Relaxed crystal structures

TbTaO4 (P2/c), relaxed in r2SCAN:
{"group": "P2/c", "cell": {"a": 5.129, "b": 5.461, "c": 5.323, "beta": 96.58}, "sites": [["Tb", "2e", 0, 0.2352, 0.25], ["Ta", "2f", 0.5, 0.6945, 0.25], ["O", "4g", 0.252, 0.0837, 0.6007], ["O", "4g", 0.2684, 0.4381, 0.9902]]}

CuReO4 (P3121), relaxed in r2SCAN:
{"group": "P3_121", "cell": {"a": 5.382, "c": 12.024}, "sites": [["Cu", "3a", 0.4276, 0, "1/3"], ["Re", "3b", 0.4168, 0, "5/6"], ["O", "6c", 0.4478, 0.3421, 0.389], ["O", "6c", 0.3744, 0.2853, 0.8765]]}

AgReO4 (P3121), relaxed in r2SCAN:
{"group": "P3_121", "cell": {"a": 5.376, "c": 12.114}, "sites": [["Ag", "3a", 0.3582, 0, "1/3"], ["Re", "3b", 0.336, 0, "5/6"], ["O", "6c", 0.51, 0.4441, 0.3863], ["O", "6c", 0.2955, 0.2941, 0.8608]]}

AuReO4 (P3121), relaxed in r2SCAN:
{"group": "P3_121", "cell": {"a": 4.853, "c": 15.84}, "sites": [["Au", "3a", 0.2162, 0, "1/3"], ["Re", "3b", 0.4131, 0, "5/6"], ["O", "6c", 0.3942, 0.3794, 0.4075], ["O", "6c", 0.367, 0.3252, 0.841]]}

AgReO4 (Cmcm), relaxed in r2SCAN:
{"group": "Cmcm", "cell": {"a": 6.255, "b": 9.246, "c": 7.004}, "sites": [["Ag", "4a", 0, 0, 0], ["Re", "4c", 0, 0.3572, 0.25], ["O", "8f", 0, 0.2495, 0.0485], ["O", "8g", 0.2274, 0.4659, 0.25]]}

AgReO4 (Imma), relaxed in r2SCAN:
{"group": "Imma", "cell": {"a": 12.78, "b": 15.675, "c": 7.27}, "sites": [["Ag", "4b", 0.5, 0.5, 0], ["Ag", "8g", 0.25, 0.351, 0.25], ["Re", "4e", 0.5, 0.25, 0.0626], ["Re", "8g", 0.25, 0.5704, 0.25], ["O", "8i", 0.3894, 0.25, 0.2019], ["O", "16j", 0.3574, 0.5046, 0.2158], ["O", "16j", 0.2309, 0.6333, 0.0572], ["O", "8h", 0.5, 0.3409, 0.9284]]}

AgReO4 (P-1), relaxed in r2SCAN:
{"group": "P-1", "cell": {"a": 7.421, "b": 9.243, "c": 10.264, "alpha": 96.99, "beta": 109.27, "gamma": 99.96}, "sites": [["Ag", "2i", 0.7936, 0.6876, 0.4178], ["Ag", "2i", 0.4968, 0.8962, 0.2234], ["Ag", "2i", 0.9844, 0.3029, 0.0198], ["Re", "2i", 0.0276, 0.9928, 0.2639], ["Re", "2i", 0.2213, 0.5986, 0.3354], ["Re", "2i", 0.5588, 0.3059, 0.1447], ["O", "2i", 0.1634, 0.0788, 0.4357], ["O", "2i", 0.8141, 0.8719, 0.2546], ["O", "2i", 0.1631, 0.8901, 0.1948], ["O", "2i", 0.9657, 0.1269, 0.1648], ["O", "2i", 0.2506, 0.4389, 0.4032], ["O", "2i", 0.1258, 0.7093, 0.4316], ["O", "2i", 0.4484, 0.697, 0.3427], ["O", "2i", 0.061, 0.548, 0.1613], ["O", "2i", 0.7262, 0.4499, 0.2741], ["O", "2i", 0.5386, 0.1433, 0.2117], ["O", "2i", 0.6364, 0.2786, 1.0027], ["O", "2i", 0.3323, 0.3508, 0.0891]]}

AgReO4 (P42/m), relaxed in r2SCAN:
{"group": "P4_2/m", "cell": {"a": 5.294, "c": 10.615}, "sites": [["Ag", "2c", 0, 0.5, 0], ["Re", "2e", 0, 0, 0.25], ["O", "8k", 0.1329, 0.2311, 0.1553]]}
